Relaxed structures from a DFT study of these cases, among others:
- the reaction Sc(OCH3)2* + F* + CH3OH(g) → Sc(OCH3)3* + HF(g) at a top Sc atom (originally bonded to 5 F) on ScF3(100) at its fivefold site
- the reaction Sc(OCH3)3* → Sc vacancy + Sc(OCH3)3(g) at a top Sc atom (originally bonded to 5 F) on ScF3(100) at its fivefold site
- the reaction Sc* + 3 F* → Sc vacancy + ScF3(g) at a top Sc atom (originally bonded to 5 F) on ScF3(100) at its fivefold site
- the reaction Sc* + 3 F* + 3 CH3OH(g) → Sc vacancy + Sc(OCH3)3(g) + 3 HF(g) at a top Sc atom (originally bonded to 5 F) on ScF3(100) at its fivefold site
- the etch reaction ScF3(s) + 3 CH3OH(g) → Sc(OCH3)3(g) + 3 HF(g) of bulk ScF3 (Pm-3m)
- the reaction Sc(OCH3)2* + F* + Si(CH3)3(OCH3)(g) → Sc(OCH3)3* + SiF(CH3)3(g) at a top Sc atom (originally bonded to 5 F) on ScF3(100) at its fivefold site
- the reaction Sc* + 3 F* + 3 Si(CH3)3(OCH3)(g) → Sc vacancy + Sc(OCH3)3(g) + 3 SiF(CH3)3(g) at a top Sc atom (originally bonded to 5 F) on ScF3(100) at its fivefold site
- a top Sc atom (originally bonded to 5 F) carrying 2 OCH3 (the surface has 2 F fewer) on ScF3(100) at its fivefold site

They can include metastable forms and reference structures, such as a clean host or a free molecule. Learned potentials proposed many of the starting structures, and made any amorphous part.

A slab (3 C, 87 F, 9 H, 3 O and 30 Sc atoms), relaxed in r2SCAN+rVV10 with the first 35 atoms held:
132
Lattice="12.7155 0 0 0 12.7155 0 0 0 32.5" pbc="T T F"
F 8.837 1.39 6.002
F 1.21 3.934 6.002
F 6.298 6.477 6
F 11.379 9.02 6.001
F 3.749 11.561 6.002
Sc 8.912 1.263 7.825
Sc 1.282 3.806 7.824
Sc 6.368 6.349 7.822
Sc 11.455 8.892 7.823
Sc 3.825 11.435 7.824
F 10.866 0.598 7.906
F 0.639 1.844 7.917
F 3.237 3.141 7.907
F 5.725 4.387 7.915
F 8.323 5.684 7.906
F 10.812 6.931 7.918
F 0.694 8.227 7.903
F 3.183 9.474 7.919
F 5.78 10.771 7.904
F 8.268 12.017 7.918
F 4.487 0.663 8.087
F 6.963 1.904 8.101
F 9.573 3.205 8.089
F 12.049 4.447 8.099
F 1.943 5.748 8.091
F 4.419 6.989 8.096
F 7.029 8.292 8.088
F 9.506 9.533 8.1
F 12.117 10.835 8.087
F 1.877 12.076 8.102
Sc 0.005 0.001 8.293
Sc 5.091 2.544 8.293
Sc 10.177 5.087 8.293
Sc 2.548 7.63 8.292
Sc 7.634 10.173 8.293
F 8.973 1.136 10.021
F 1.355 3.688 9.986
F 6.415 6.219 9.968
F 11.501 8.728 9.962
F 3.923 11.315 9.974
F 12.606 0.226 10.186
F 4.986 2.695 10.206
F 10.133 5.268 10.206
F 2.479 7.744 10.212
F 7.539 10.362 10.201
F 12.142 10.792 11.843
F 1.917 12.127 11.841
F 7.006 1.953 11.91
F 9.626 3.164 11.933
Sc 1.296 3.791 11.942
Sc 6.377 6.357 11.921
F 7.037 8.262 11.908
Sc 11.448 8.89 11.909
Sc 3.812 11.445 11.925
F 4.503 0.624 12.022
Sc 8.909 1.274 12.011
F 12.122 4.504 12.005
F 1.975 5.696 12.05
F 4.468 7.031 12.027
F 9.543 9.566 11.971
F 10.789 0.533 12.228
F 0.603 1.906 12.224
F 3.183 3.122 12.237
F 5.695 4.477 12.225
F 8.266 5.679 12.187
F 0.617 8.207 12.194
F 3.139 9.555 12.198
Sc 7.627 10.172 12.245
F 5.691 10.768 12.249
Sc 0.002 12.694 12.2
Sc 5.121 2.537 12.263
Sc 10.194 5.066 12.256
F 10.782 7.012 12.286
Sc 2.551 7.623 12.276
F 8.225 12.092 12.278
F 11.451 9.248 13.943
F 8.711 1.57 14.044
F 1.235 3.871 14.012
F 6.369 6.569 13.981
F 3.6 11.628 13.995
F 0.32 12.376 14.13
F 5.311 2.394 14.216
F 10.207 4.79 14.199
F 2.585 7.567 14.241
F 7.66 9.919 14.187
F 11.1 1.129 14.96
F 10.92 7.044 15.656
Sc 11.457 8.931 15.837
F 8.565 12.011 15.821
Sc 1.398 3.798 15.922
Sc 6.43 6.409 15.894
Sc 3.693 11.531 15.913
Sc 12.475 0.129 16.033
Sc 9.235 1.267 15.973
F 3.266 3.171 16.014
F 5.908 4.49 16.06
F 8.309 5.798 16.115
F 5.634 10.905 16.067
F 12.255 4.452 16.237
F 4.542 6.975 16.245
F 0.604 8.307 16.199
F 3.171 9.628 16.164
F 12.061 10.83 16.239
F 4.404 0.622 16.306
F 0.71 1.933 16.339
Sc 5.31 2.516 16.33
Sc 10.29 5.123 16.274
F 1.99 5.661 16.288
F 6.989 8.267 16.34
F 9.599 9.448 16.293
Sc 7.639 10.245 16.266
Sc 2.578 7.644 16.379
F 1.819 12.139 16.39
O 7.209 1.62 16.622
O 9.677 3.164 16.719
O 10.825 0.378 17.224
H 6.359 0.07 17.744
C 7.138 0.832 17.82
H 8.071 0.278 17.996
F 10.425 5.75 18.015
F 5.039 2.791 18.139
C 9.411 3.062 18.128
F 7.657 10.506 18.097
F 2.567 7.738 18.21
H 9.942 11.528 18.276
H 9.294 2.016 18.428
H 8.49 3.591 18.386
C 10.682 12.322 18.41
H 6.943 1.461 18.689
H 10.24 3.472 18.704
H 11.634 11.856 18.692
H 10.372 0.243 19.245

A slab (3 C, 87 F, 9 H, 3 O and 30 Sc atoms), relaxed in r2SCAN+rVV10 with the first 35 atoms held:
132
Lattice="12.7155 0 0 0 12.7155 0 0 0 32.5" pbc="T T F"
F 8.837 1.39 6.002
F 1.21 3.934 6.002
F 6.298 6.477 6
F 11.379 9.02 6.001
F 3.749 11.561 6.002
Sc 8.912 1.263 7.825
Sc 1.282 3.806 7.824
Sc 6.368 6.349 7.822
Sc 11.455 8.892 7.823
Sc 3.825 11.435 7.824
F 10.866 0.598 7.906
F 0.639 1.844 7.917
F 3.237 3.141 7.907
F 5.725 4.387 7.915
F 8.323 5.684 7.906
F 10.812 6.931 7.918
F 0.694 8.227 7.903
F 3.183 9.474 7.919
F 5.78 10.771 7.904
F 8.268 12.017 7.918
F 4.487 0.663 8.087
F 6.963 1.904 8.101
F 9.573 3.205 8.089
F 12.049 4.447 8.099
F 1.943 5.748 8.091
F 4.419 6.989 8.096
F 7.029 8.292 8.088
F 9.506 9.533 8.1
F 12.117 10.835 8.087
F 1.877 12.076 8.102
Sc 0.005 0.001 8.293
Sc 5.091 2.544 8.293
Sc 10.177 5.087 8.293
Sc 2.548 7.63 8.292
Sc 7.634 10.173 8.293
F 8.961 1.151 10.013
F 1.323 3.709 9.991
F 6.401 6.212 9.979
F 11.504 8.755 9.978
F 3.923 11.319 9.972
F 12.622 0.172 10.194
F 5.014 2.712 10.202
F 10.15 5.25 10.211
F 2.48 7.741 10.216
F 7.531 10.369 10.191
F 7.059 8.263 11.839
F 1.928 12.153 11.84
F 9.648 3.161 11.935
Sc 1.293 3.798 11.947
Sc 6.381 6.37 11.933
Sc 11.442 8.884 11.929
Sc 3.812 11.458 11.921
F 4.527 0.63 12.017
Sc 8.913 1.269 12.018
F 7.01 1.988 11.958
F 9.545 9.59 11.988
F 12.156 10.772 11.953
F 12.129 4.521 12.076
F 1.982 5.703 12.069
F 4.479 7.059 12.056
F 10.793 0.513 12.188
F 0.579 1.919 12.225
F 3.174 3.114 12.154
F 5.676 4.504 12.249
F 8.259 5.665 12.188
F 0.611 8.198 12.221
F 3.116 9.574 12.194
Sc 7.621 10.176 12.208
F 5.682 10.752 12.229
F 8.171 12.097 12.213
Sc 0.005 12.697 12.22
Sc 5.117 2.556 12.252
Sc 10.186 5.058 12.27
F 10.761 7.008 12.253
Sc 2.553 7.634 12.28
F 8.785 1.529 14.01
F 1.344 3.833 14.033
F 6.443 6.652 14.01
F 11.358 9.086 13.999
F 3.652 11.636 14.002
F 7.526 9.783 14.143
F 0.416 12.38 14.133
F 5.131 2.485 14.212
F 10.197 4.862 14.229
F 2.619 7.59 14.247
F 11.085 0.953 14.963
F 8.931 11.775 14.992
Sc 1.412 3.791 15.947
Sc 6.497 6.541 15.929
Sc 11.453 8.872 15.902
Sc 3.761 11.558 15.918
Sc 12.514 0.076 16.032
Sc 9.171 0.951 15.955
F 10.882 6.993 15.996
Sc 7.796 10.467 16.035
F 7.149 1.705 16.083
F 5.891 4.607 16.1
F 5.729 10.932 16.073
F 3.286 3.201 16.244
F 12.247 4.389 16.225
F 8.32 5.803 16.204
F 0.624 8.286 16.176
F 3.232 9.651 16.19
F 12.122 10.763 16.237
F 4.46 0.653 16.314
F 0.732 1.908 16.306
Sc 5.341 2.579 16.305
Sc 10.239 4.934 16.335
F 1.999 5.674 16.27
F 4.6 7.076 16.274
Sc 2.607 7.664 16.372
F 7.091 8.42 16.431
F 9.614 9.519 16.437
F 1.889 12.129 16.41
O 9.577 2.949 16.62
O 10.881 0.291 17.235
O 8.085 12.084 17.213
C 9.097 2.742 17.948
H 8.754 1.7 18.095
F 10.34 5.287 18.149
F 5.452 2.643 18.153
H 8.228 3.368 18.167
F 2.568 7.743 18.208
H 6.66 0.448 18.274
H 10.251 11.444 18.444
C 7.299 12.282 18.377
C 10.852 12.356 18.49
H 6.653 11.415 18.57
H 9.881 2.924 18.684
H 11.865 12.083 18.818
H 10.433 0.302 19.256
H 7.942 12.411 19.255

A slab (3 C, 87 F, 9 H, 3 O and 30 Sc atoms), relaxed in r2SCAN+rVV10 with the first 35 atoms held:
132
Lattice="12.7155 0 0 0 12.7155 0 0 0 32.5" pbc="T T F"
F 8.837 1.39 6.002
F 1.21 3.934 6.002
F 6.298 6.477 6
F 11.379 9.02 6.001
F 3.749 11.561 6.002
Sc 8.912 1.263 7.825
Sc 1.282 3.806 7.824
Sc 6.368 6.349 7.822
Sc 11.455 8.892 7.823
Sc 3.825 11.435 7.824
F 10.866 0.598 7.906
F 0.639 1.844 7.917
F 3.237 3.141 7.907
F 5.725 4.387 7.915
F 8.323 5.684 7.906
F 10.812 6.931 7.918
F 0.694 8.227 7.903
F 3.183 9.474 7.919
F 5.78 10.771 7.904
F 8.268 12.017 7.918
F 4.487 0.663 8.087
F 6.963 1.904 8.101
F 9.573 3.205 8.089
F 12.049 4.447 8.099
F 1.943 5.748 8.091
F 4.419 6.989 8.096
F 7.029 8.292 8.088
F 9.506 9.533 8.1
F 12.117 10.835 8.087
F 1.877 12.076 8.102
Sc 0.005 0.001 8.293
Sc 5.091 2.544 8.293
Sc 10.177 5.087 8.293
Sc 2.548 7.63 8.292
Sc 7.634 10.173 8.293
F 8.974 1.136 10.021
F 1.353 3.689 9.986
F 6.412 6.22 9.969
F 11.502 8.727 9.962
F 3.922 11.315 9.974
F 12.606 0.227 10.186
F 4.987 2.695 10.206
F 10.136 5.268 10.206
F 2.48 7.743 10.213
F 7.538 10.361 10.201
F 12.138 10.794 11.84
F 1.914 12.122 11.843
F 7.004 1.948 11.911
F 9.622 3.166 11.931
Sc 1.296 3.791 11.942
Sc 6.376 6.357 11.921
F 7.03 8.264 11.91
Sc 11.447 8.891 11.909
Sc 3.811 11.445 11.925
F 4.498 0.625 12.023
Sc 8.908 1.274 12.011
F 12.12 4.5 12.011
F 1.97 5.697 12.05
F 4.466 7.026 12.032
F 9.54 9.561 11.969
F 10.79 0.538 12.23
F 0.607 1.904 12.223
F 3.185 3.126 12.232
F 5.699 4.475 12.224
F 8.267 5.684 12.181
F 0.618 8.212 12.194
F 3.143 9.554 12.197
Sc 7.626 10.172 12.245
F 5.692 10.773 12.25
Sc 0.001 12.693 12.2
Sc 5.121 2.537 12.263
Sc 10.192 5.067 12.257
F 10.786 7.011 12.287
Sc 2.55 7.623 12.277
F 8.229 12.091 12.276
F 11.45 9.255 13.942
F 8.711 1.569 14.044
F 1.243 3.865 14.011
F 6.375 6.564 13.984
F 3.597 11.626 13.996
F 0.311 12.378 14.132
F 5.307 2.394 14.216
F 10.192 4.79 14.2
F 2.583 7.568 14.243
F 7.66 9.92 14.186
F 11.1 1.143 14.968
F 10.91 7.045 15.637
Sc 11.453 8.929 15.835
F 8.566 12.011 15.818
Sc 1.396 3.795 15.921
Sc 6.427 6.409 15.896
Sc 3.69 11.53 15.914
Sc 12.471 0.13 16.036
Sc 9.233 1.269 15.974
F 3.264 3.169 16.02
F 5.907 4.489 16.058
F 8.307 5.803 16.139
F 5.632 10.905 16.065
F 12.25 4.446 16.215
F 4.539 6.973 16.246
F 0.598 8.303 16.199
F 3.167 9.627 16.169
F 12.055 10.831 16.241
F 4.402 0.62 16.309
F 0.711 1.931 16.346
Sc 5.306 2.515 16.329
Sc 10.289 5.126 16.273
F 1.985 5.659 16.287
F 6.984 8.27 16.336
F 9.596 9.448 16.295
Sc 7.637 10.246 16.265
Sc 2.574 7.642 16.38
F 1.815 12.138 16.388
O 7.204 1.617 16.615
O 9.657 3.174 16.724
O 10.819 0.382 17.228
H 6.381 0.048 17.729
C 7.142 0.825 17.81
H 8.086 0.291 17.992
F 10.466 5.771 18.005
F 5.048 2.792 18.14
C 9.325 3.092 18.121
F 7.654 10.505 18.096
F 2.564 7.733 18.211
H 8.33 3.505 18.304
H 9.956 11.507 18.259
C 10.674 12.318 18.409
H 9.331 2.05 18.459
H 6.931 1.449 18.68
H 10.06 3.629 18.721
H 11.633 11.876 18.706
H 10.334 0.228 19.24

A slab (3 C, 87 F, 9 H, 3 O and 30 Sc atoms), relaxed in r2SCAN+rVV10 with the first 35 atoms held:
132
Lattice="12.7155 0 0 0 12.7155 0 0 0 32.5" pbc="T T F"
F 8.837 1.39 6.002
F 1.21 3.934 6.002
F 6.298 6.477 6
F 11.379 9.02 6.001
F 3.749 11.561 6.002
Sc 8.912 1.263 7.825
Sc 1.282 3.806 7.824
Sc 6.368 6.349 7.822
Sc 11.455 8.892 7.823
Sc 3.825 11.435 7.824
F 10.866 0.598 7.906
F 0.639 1.844 7.917
F 3.237 3.141 7.907
F 5.725 4.387 7.915
F 8.323 5.684 7.906
F 10.812 6.931 7.918
F 0.694 8.227 7.903
F 3.183 9.474 7.919
F 5.78 10.771 7.904
F 8.268 12.017 7.918
F 4.487 0.663 8.087
F 6.963 1.904 8.101
F 9.573 3.205 8.089
F 12.049 4.447 8.099
F 1.943 5.748 8.091
F 4.419 6.989 8.096
F 7.029 8.292 8.088
F 9.506 9.533 8.1
F 12.117 10.835 8.087
F 1.877 12.076 8.102
Sc 0.005 0.001 8.293
Sc 5.091 2.544 8.293
Sc 10.177 5.087 8.293
Sc 2.548 7.63 8.292
Sc 7.634 10.173 8.293
F 8.969 1.144 10.009
F 1.386 3.68 9.986
F 6.413 6.232 9.974
F 11.509 8.748 9.987
F 3.914 11.314 9.976
F 12.602 0.169 10.195
F 4.96 2.705 10.203
F 10.129 5.282 10.198
F 2.436 7.759 10.208
F 7.565 10.359 10.202
F 6.991 1.955 11.908
F 9.622 3.163 11.943
Sc 1.277 3.805 11.939
F 12.112 4.52 11.853
Sc 6.373 6.359 11.947
F 4.461 7.047 11.917
F 7.073 8.259 11.925
Sc 11.457 8.875 11.939
Sc 3.815 11.449 11.927
F 1.914 12.132 11.861
F 4.496 0.628 11.99
Sc 8.894 1.273 11.99
F 9.566 9.58 12.013
F 12.138 10.778 11.974
F 8.262 5.631 12.106
F 1.975 5.699 12.072
F 10.781 0.537 12.21
F 0.583 1.916 12.219
F 5.679 4.472 12.225
Sc 10.19 5.063 12.225
F 0.626 8.194 12.22
F 3.129 9.568 12.203
Sc 7.634 10.168 12.245
F 5.696 10.762 12.234
Sc 0 12.702 12.213
Sc 5.098 2.545 12.253
F 3.155 3.124 12.27
F 10.763 7.001 12.294
Sc 2.571 7.625 12.266
F 8.221 12.099 12.264
F 8.701 1.597 14.021
F 1.096 3.916 14.019
F 6.222 6.609 13.966
F 11.458 9.037 14.023
F 3.652 11.653 14.007
F 10.634 4.689 14.144
F 0.353 12.411 14.146
F 5.239 2.356 14.206
F 2.712 7.567 14.23
F 7.692 9.987 14.19
F 8.534 5.879 14.788
F 11.083 1.084 14.93
F 8.58 12.046 15.834
Sc 9.218 1.264 15.928
Sc 1.279 3.89 15.931
F 6.08 4.445 15.918
Sc 6.776 6.328 15.85
Sc 11.575 8.925 15.931
Sc 3.753 11.558 15.925
Sc 12.494 0.158 16.032
F 3.163 3.216 16.037
Sc 10.018 5.173 15.997
F 5.696 10.928 16.085
F 2.012 5.705 16.246
F 10.875 7.043 16.232
F 0.726 8.295 16.171
F 3.269 9.641 16.172
Sc 5.275 2.579 16.295
F 4.785 6.931 16.27
Sc 2.826 7.611 16.348
F 7.208 8.244 16.268
F 9.708 9.532 16.304
Sc 7.704 10.239 16.269
F 12.127 10.841 16.277
F 4.447 0.647 16.366
F 0.624 2 16.352
F 12.146 4.591 16.385
F 1.86 12.181 16.382
O 7.22 1.705 16.552
O 9.687 3.245 16.588
F 8.348 5.748 17.135
O 10.832 0.444 17.223
C 7.328 1.072 17.824
H 6.733 0.156 17.875
H 8.371 0.754 18.034
C 9.837 3.397 17.998
F 5.088 2.907 18.106
F 7.706 10.545 18.098
F 2.688 7.707 18.177
H 10.3 4.369 18.252
H 9.934 11.624 18.308
H 10.509 2.632 18.393
C 10.688 12.408 18.423
H 8.867 3.371 18.5
H 7.038 1.747 18.631
H 11.636 11.934 18.704
H 10.393 0.347 19.251

A molecule (3 C, 9 H, 3 O and 1 Sc atoms), relaxed in r2SCAN+rVV10:
16
pbc="F F F"
Sc 0 -0.011 -0.003
O -1.542 -0.854 0.659
C -2.706 -1.451 1.134
H -2.854 -2.435 0.675
H -2.659 -1.593 2.22
H -3.586 -0.838 0.909
O -0.158 1.451 -1.17
C -0.246 2.536 -2.037
H -0.702 2.24 -2.989
H -0.862 3.333 -1.605
H 0.745 2.953 -2.252
O 1.699 -0.622 0.511
C 2.952 -1.08 0.905
H 2.894 -1.621 1.857
H 3.654 -0.247 1.03
H 3.372 -1.761 0.157
